Relaxed structures from a DFT study of interstitial O near the interface of amorphous Al2O3 on amorphous InGaZnO4

They can include metastable forms and reference structures, such as a clean host or a free molecule. Learned potentials proposed many of the starting structures, and made any amorphous part.

A periodic cell (Al104Ga40In40O317Zn40, charge +1, net moment 1 μB), relaxed in HSE06:
541
Lattice="11 11 0 -11 11 0 0 0 25.6374" pbc="T T T"
O -3.422 9.466 0.216
O 7.574 9.465 0.215
O 0.259 9.905 0.223
O 0.261 20.91 0.225
Ga -2.694 3.761 0.301
Ga -2.697 14.757 0.299
In 2.586 3.954 0.488
In 2.587 14.958 0.481
O -5.304 7.199 0.633
O 5.69 7.198 0.637
Zn 6.919 11.232 0.648
Zn -4.078 11.231 0.659
Zn 3.541 11.549 0.663
Zn -7.459 11.552 0.666
In -1.595 9.07 1.045
In -1.595 20.076 1.038
Ga -5.311 5.317 1.058
O -2.019 5.335 1.076
In -0.046 6.133 1.145
In -7.423 7.523 1.057
In 3.572 7.519 1.066
O 1.388 7.71 1.115
Ga -5.314 16.313 1.062
O -2.021 16.329 1.078
In -0.048 17.134 1.145
O 1.389 18.712 1.11
O -5.16 14.227 1.169
O 5.841 14.23 1.161
O 3.834 5.398 1.292
O 3.837 16.402 1.28
O -1.91 2.692 1.606
Zn 0 2.892 1.615
O -7.663 9.822 1.587
O 3.338 9.813 1.581
O -7.939 13.213 1.639
O 3.059 13.216 1.626
O -1.918 13.682 1.603
Zn -0.007 13.884 1.608
O 0.395 0.96 1.721
O 0.389 11.953 1.717
Zn -9.541 9.646 1.813
Zn 1.458 9.647 1.812
O 0.925 4.483 2.187
O 0.919 15.472 2.177
O -5.18 11.294 2.331
O 5.819 11.292 2.321
O -1.337 7.537 2.522
O -2.207 10.571 2.468
O 8.805 10.572 2.465
O -1.347 18.538 2.511
Ga -5.194 13.116 2.565
Ga 5.817 13.115 2.553
O -4.618 5.577 2.846
Zn -2.555 5.808 2.929
O -4.628 16.572 2.852
Zn -2.565 16.808 2.929
O -6.709 7.708 3.063
O 4.281 7.704 3.078
Ga -0.641 11.293 3.069
Ga 10.369 11.294 3.074
Ga -8.158 13.024 3.437
Ga 2.858 13.032 3.423
Zn -2.138 2.869 3.512
O 0.402 9.726 3.477
In -6.738 9.883 3.468
In 4.275 9.884 3.457
Zn -2.149 13.864 3.505
O 0.409 20.726 3.481
O 1.068 6.717 3.732
O 1.065 17.712 3.695
O -3.845 13.075 3.824
O 7.169 13.068 3.802
O -6.403 13.674 3.882
O 4.611 13.679 3.865
Ga -0.249 18.976 3.934
Ga 1.357 4.873 3.975
Ga -0.25 7.981 3.955
Zn -6.017 15.683 3.961
Zn 4.997 15.686 3.963
Ga 1.351 15.871 3.958
In -3.635 10.916 4.115
In 7.381 10.916 4.109
O 2.924 11.363 4.125
O -8.09 11.359 4.152
O -1.691 15.553 4.249
O -1.688 4.559 4.26
Zn 2.883 7.125 4.289
In -4.985 7.336 4.269
In 6.006 7.333 4.282
Zn 2.882 18.115 4.25
O 1.635 3.009 4.359
O -4.984 9.392 4.411
O 6.03 9.391 4.399
O 1.651 14.007 4.359
O -0.883 1.456 4.477
O -0.891 12.463 4.465
O 3.213 5.182 4.594
O 3.212 16.183 4.555
O -3.105 6.915 4.99
Zn -9.399 10.177 5.027
Zn 1.606 10.21 5.001
O -3.116 17.89 4.992
O -8.04 8.825 5.118
O 2.96 8.851 5.133
O -2.271 10.078 5.484
O 8.749 10.073 5.477
Ga -5.291 13.421 5.495
Ga 5.724 13.422 5.482
O -4.845 15.232 5.527
O 6.177 15.227 5.513
Zn 0.147 2.956 5.676
Zn 0.141 13.948 5.659
O -0.373 19.114 5.728
O -0.374 8.13 5.754
O 0.867 4.909 5.906
In -2.76 5.022 5.94
O -4.442 11.884 5.932
O 6.604 11.901 5.925
O 0.858 15.91 5.881
In -2.736 15.996 5.946
O -5.939 6.847 6.109
O 5.032 6.861 6.12
In 2.799 4.068 6.416
In 2.793 15.045 6.361
In 9.77 11.538 6.465
In -1.249 11.556 6.458
In -2.349 19.226 6.525
In -2.36 8.239 6.552
O 4.157 13.346 6.565
O -6.851 13.362 6.603
Zn 0.266 6.539 6.717
O -10.181 10.741 6.723
O 0.778 10.753 6.67
Zn 0.28 17.546 6.707
In -7.135 8.296 6.917
In 3.86 8.333 6.933
O -1.24 2.594 7.041
O -1.27 13.624 7.018
Zn -8.25 11.94 7.09
Zn 2.775 11.953 7.087
O 1.519 2.546 7.198
O 1.505 13.535 7.181
O -6.847 10.394 7.28
O 4.206 10.423 7.287
Zn -5.352 16.385 7.315
Zn -5.362 5.411 7.369
O -1.621 6.321 7.36
O -1.613 17.314 7.355
O 1.724 7.683 7.61
In 6.397 10.834 7.643
O 1.722 18.697 7.607
O 7.053 8.818 7.741
In -4.627 10.818 7.657
O -3.562 4.434 7.772
O -3.939 8.818 7.803
Ga 0.795 9.306 7.841
O -3.565 15.419 7.768
Ga 0.818 20.313 7.917
O 3.992 15.519 7.992
O 4.021 4.509 8.081
O -2.56 11.426 8.13
O 8.453 11.428 8.136
In -2.903 13.553 8.515
In 8.108 13.567 8.495
Ga 4.432 13.749 8.533
O 6.098 12.909 8.638
Ga -6.58 13.675 8.565
O -0.863 9.069 8.662
O -4.906 12.876 8.666
O -0.867 20.071 8.658
In 0.243 3.011 8.806
In 0.227 14.072 8.776
Zn -2.45 5.52 9.004
O -6.803 8.32 9.009
O 4.179 8.366 9.035
Zn -2.454 16.518 8.991
O -7.67 12.144 9.101
O 3.372 12.214 9.092
O 5.932 6.124 9.224
O 1.97 9.879 9.173
Ga -7.114 10.212 9.171
Ga 3.909 10.279 9.184
O -5.069 6.114 9.271
O -9.024 9.76 9.348
O -0.024 1.101 9.578
O -1.553 3.803 9.635
Zn 2.255 7.616 9.571
In -4.707 8.143 9.634
In 6.284 8.143 9.551
O -0.09 12.172 9.558
O -1.572 14.814 9.634
Zn 2.247 18.587 9.57
O -5.3 10.368 9.774
O 5.781 10.372 9.781
O 1.648 3.921 10.017
In -1.62 10.903 9.957
In 9.374 10.92 9.97
Zn 1.643 11.605 10.01
O 1.655 14.922 9.998
Zn -9.322 11.498 10.148
Ga -1.02 18.91 10.145
Ga 4.664 5.23 10.185
O -2.66 7.056 10.23
Ga -1.007 7.911 10.155
O -2.694 18.072 10.211
O 0.509 6.946 10.419
O -6.509 14.387 10.381
O 4.519 14.446 10.362
Ga 4.702 16.304 10.358
O 0.472 17.92 10.398
Zn 6.148 12.298 10.522
Zn -4.842 12.207 10.561
O -2.895 12.476 10.588
O 8.103 12.502 10.579
O 3.273 6.415 10.728
O 3.219 17.431 10.759
Ga 2.831 3.035 11.193
Ga 2.856 14.036 11.161
O -1.246 9.371 11.324
O 3.511 10.105 11.347
O -1.271 20.372 11.311
In 1.113 5.306 11.605
O 2.542 9.283 11.61
In 1.178 16.322 11.609
In -1.809 2.831 11.741
O -8.823 12.42 11.722
O 2.151 12.426 11.663
In -1.774 13.8 11.734
O -7.631 9.353 11.864
Zn -3.391 17.215 11.941
O 5.509 5.753 11.977
O -5.557 5.932 12.022
Zn -3.464 6.263 11.968
Ga -6.783 7.518 11.982
O -5.119 8.486 11.963
Ga 4.348 7.181 12.055
O 5.721 8.469 12.061
O -5.72 12.188 12.249
O 5.323 12.241 12.244
O -0.049 3.65 12.275
O -0.04 14.669 12.271
O -2.869 4.515 12.407
Zn -6.021 10.314 12.424
Zn 5.347 10.367 12.418
O -2.85 15.475 12.41
O 2.81 4.294 12.514
O 2.838 15.257 12.504
O -0.878 1.075 12.811
O -0.841 12.055 12.812
Ga 0.946 1.25 13.07
Ga -1.262 8.939 13.124
Ga 0.975 12.269 13.058
Ga -1.211 19.934 13.106
O -2.726 7.747 13.218
O -2.73 18.746 13.171
Ga -8.721 9.096 13.35
Zn 4.337 15.917 13.433
O 0.533 19.265 13.433
Zn 4.376 4.679 13.45
O 3.316 7.521 13.473
O 0.462 8.235 13.528
Ga 2.143 9.047 13.522
O 3.269 18.336 13.521
O 0.518 5.606 13.642
O 0.587 16.605 13.649
Ga -5.002 12.952 13.716
Ga 5.944 13.08 13.725
Ga -4.333 8.424 13.777
Ga 6.7 8.38 13.841
O -3.166 13.146 13.792
O 7.788 13.189 13.801
O -9.464 10.736 13.932
O 1.587 10.765 13.966
O 5.88 14.877 14.048
Al 0.065 3.969 14.071
Al -3.219 4.067 14.075
O -4.75 10.178 14.095
O 6.342 10.157 14.125
O -5.088 14.759 14.051
Al -3.22 15.026 14.071
Al 0.071 14.984 14.059
O 1.035 2.52 14.343
O 1.031 13.526 14.35
O -1.514 9.921 14.628
O 9.478 9.919 14.6
Al 0.556 6.911 14.73
Al 0.647 17.969 14.663
In -1.659 12.043 14.814
In 9.309 12.057 14.804
O -1.548 3.785 14.861
O -1.544 14.814 14.859
O -3.536 16.571 15.03
O -3.506 5.576 15.057
O -7.888 9.214 15.118
O -5.266 7.588 15.228
O 3.087 9.21 15.188
O 4.144 5.689 15.289
Al -7.348 7.494 15.337
O 5.726 7.592 15.253
Al 3.665 7.496 15.351
O -5.658 12.422 15.4
O 5.33 12.443 15.389
O 4.131 16.687 15.362
O -0.805 18.224 15.614
O 1.992 6.746 15.686
O -0.824 7.214 15.739
Al -9.043 10.426 15.675
Al 1.966 10.458 15.741
Al -4.794 10.905 15.704
Al 6.211 10.933 15.712
O 3.106 3.396 15.833
Al -5.159 5.649 15.807
Al -5.165 16.672 15.837
O 1.979 17.768 15.754
O 3.086 14.406 15.861
Al 1.424 2.516 16.092
O 0.692 4.267 16.082
Al 2.468 5.033 16.081
Al -1.182 8.976 16.109
Al 1.418 13.535 16.104
O 0.68 15.267 16.116
Al 2.461 16.05 16.108
Al -2.364 17.473 16.063
Al -1.168 19.962 16.059
Al -2.418 6.5 16.156
O -3.157 11.299 16.243
O 7.848 11.304 16.25
O 8.178 8.235 16.346
O -8.74 11.993 16.32
O 2.272 12.025 16.349
O -2.84 8.275 16.381
O 0.461 9.682 16.4
Al -6.382 13.737 16.425
Al 4.598 13.751 16.441
O 0.463 20.657 16.382
O -0.455 1.867 16.466
O -0.454 12.873 16.47
Al -1.175 3.556 16.677
Al -1.165 14.571 16.675
O -5.477 9.739 16.813
O 5.53 9.737 16.803
O -5.25 15.096 16.787
O 5.756 15.086 16.793
Al -4.515 8.204 16.943
Al 6.517 8.207 16.957
O -2.068 5.11 17.226
O -2.92 13.797 17.249
O -2.075 16.132 17.202
O -4.299 6.376 17.346
O 3.955 7.647 17.299
O -7.027 7.654 17.307
O 8.084 13.788 17.261
O -4.341 17.381 17.367
Al -3.712 4.294 17.643
Al -3.711 15.306 17.635
O -8.277 10.151 17.694
O 2.724 10.161 17.7
O 2.524 5.215 17.849
Al -3.096 12.145 17.79
Al 7.911 12.14 17.803
Al -6.816 9.302 17.861
Al 4.184 9.3 17.853
O -6.697 12.925 17.941
O 2.527 16.214 17.877
O 4.303 12.931 17.956
O 1.552 2.578 18.062
Al 0.978 9.582 18.111
O 1.539 13.586 18.088
Al 0.98 20.576 18.093
Al -8.359 12.046 18.154
Al 2.636 12.068 18.18
Al 2.738 17.876 18.349
Al 2.733 6.868 18.354
O -0.663 3.504 18.502
O -0.682 14.511 18.507
Al -0.1 1.784 18.649
Al 1.16 4.301 18.638
O 1.373 7.941 18.562
O -0.814 9.091 18.567
Al 1.151 15.312 18.644
O 1.376 18.944 18.574
O -0.811 20.088 18.571
O -4.288 8.469 18.726
O 6.737 8.482 18.725
O -4.511 11.525 18.654
O 6.487 11.522 18.653
Al -0.11 12.795 18.663
O -10.124 11.203 18.835
O 0.874 11.21 18.846
O -1.668 11.812 18.765
O 9.338 11.808 18.77
O 0.125 5.741 18.897
O 0.113 16.747 18.893
Al -1.536 5.039 19.208
Al -3.797 6.768 19.158
Al -1.541 16.045 19.22
Al -3.795 17.767 19.158
O -3.543 4.737 19.344
O -2.057 6.824 19.309
Al -0.307 7.429 19.274
O -3.537 15.739 19.339
O -2.059 17.828 19.331
Al -0.306 18.434 19.284
Al -5.88 12.499 19.481
Al 5.123 12.498 19.49
O -6.456 9.346 19.639
O 4.547 9.338 19.631
Al -1.52 10.302 19.663
Al 9.484 10.296 19.665
Al -4.625 9.955 19.798
Al 6.378 9.956 19.803
O -7.657 11.875 19.89
O 3.341 11.877 19.904
O 3.465 6.733 19.955
O 3.466 17.74 19.957
O 1.885 4.244 20.343
O 0.461 1.916 20.447
O -5.051 6.38 20.359
O 5.949 6.38 20.357
O 1.872 15.254 20.352
O -3.009 10.157 20.503
O 7.994 10.165 20.508
O 0.449 12.917 20.462
O -5.016 13.799 20.459
O 5.99 13.793 20.463
Al -6.151 7.762 20.744
Al 4.85 7.759 20.747
Al -10.027 11.199 20.725
Al 0.968 11.201 20.732
O 2.053 9.752 20.846
Al -4.85 15.617 20.797
Al 6.149 15.616 20.798
O -1.233 4.707 20.94
O -8.942 9.757 20.854
O -5.428 11.348 20.886
O 5.571 11.342 20.886
O -1.23 15.707 20.948
O 0.101 7.472 21
Al -7.25 10.459 20.954
Al 3.748 10.451 20.955
O 0.104 18.472 21.009
Al 2.951 5.472 21.067
O -0.562 10.374 21.091
Al 2.951 16.478 21.066
O -0.558 21.375 21.092
Al 1.304 3.002 21.475
O -4.8 8.781 21.456
O 6.202 8.78 21.452
Al 1.3 14.008 21.48
O 4.376 4.568 21.645
O 4.374 15.565 21.639
Al 0.055 5.779 21.805
Al 1.653 8.171 21.771
Al -4.401 12.66 21.818
Al 6.603 12.656 21.822
Al 0.059 16.779 21.814
Al 1.659 19.173 21.774
O -7.385 8.26 22.002
O 3.614 8.259 22
O 1.824 6.286 22.15
Al -3.412 9.617 22.134
Al 7.59 9.617 22.136
O -2.741 13.347 22.248
O 1.828 17.289 22.158
O -3.816 4.852 22.306
O 8.263 13.345 22.251
O -3.817 15.854 22.307
Al -2.13 4.201 22.39
Al -2.131 15.201 22.393
O -10.005 11.472 22.536
O 0.995 11.46 22.54
O -8.311 13.456 22.504
O 2.685 13.454 22.504
O 0.442 3.984 22.629
O 0.443 14.987 22.637
O -7.138 10.938 22.757
O 3.859 10.934 22.756
Al -0.4 10.238 22.875
Al -6.856 14.358 22.917
Al 4.143 14.357 22.913
Al -0.395 21.243 22.875
O -1.945 9.075 22.987
O 9.056 9.077 22.989
O -4.006 11.107 23.003
O 6.99 11.104 23.003
O -1.215 5.938 23.081
O -5.395 13.384 23.128
O 5.605 13.384 23.126
O -1.216 16.938 23.087
O 0.757 8.85 23.27
Al -8.537 11.853 23.305
Al 2.462 11.852 23.306
O 0.761 19.858 23.272
O -5.965 6.462 23.59
O 5.034 6.463 23.59
Al -6.85 7.927 23.627
Al 4.145 7.925 23.629
Al -4.422 5.765 23.706
Al -5.649 10.847 23.725
Al 5.347 10.844 23.724
Al -4.423 16.764 23.708
Al -1.718 7.461 23.755
Al -1.72 18.462 23.756
Al -2.304 12.725 23.863
Al 8.704 12.732 23.868
O -1.684 3.546 24.197
O -3.416 7.167 24.182
O -5.632 9.14 24.235
O 5.363 9.138 24.236
O -1.015 11.529 24.175
O 9.99 11.533 24.179
O -1.69 14.544 24.196
O -3.418 18.166 24.185
Al 0.103 3.928 24.321
Al 0.097 14.927 24.325
O -6.936 14.476 24.681
O 4.064 14.479 24.675
O 2.829 8.053 24.76
O 2.833 19.061 24.758
Al 1.04 8.392 25.005
O -8.862 11.531 24.962
O 2.136 11.527 24.962
Al -5.285 13.644 25.021
Al 5.716 13.647 25.016
Al 1.042 19.396 25.004
O -4.303 4.621 25.098
O -4.309 15.62 25.101
O 1.003 5.125 25.217
O -0.733 7.657 25.221
Al -4.442 8.224 25.179
Al 6.552 8.221 25.181
O -5.805 11.812 25.221
O 5.194 11.814 25.217
O -3.499 12.961 25.174
O 7.504 12.962 25.174
O 0.999 16.125 25.218
O -0.732 18.661 25.22
O 0.574 2.567 25.327
O 0.568 13.562 25.323
Al 0.431 0.742 25.49
Al 0.427 11.737 25.486
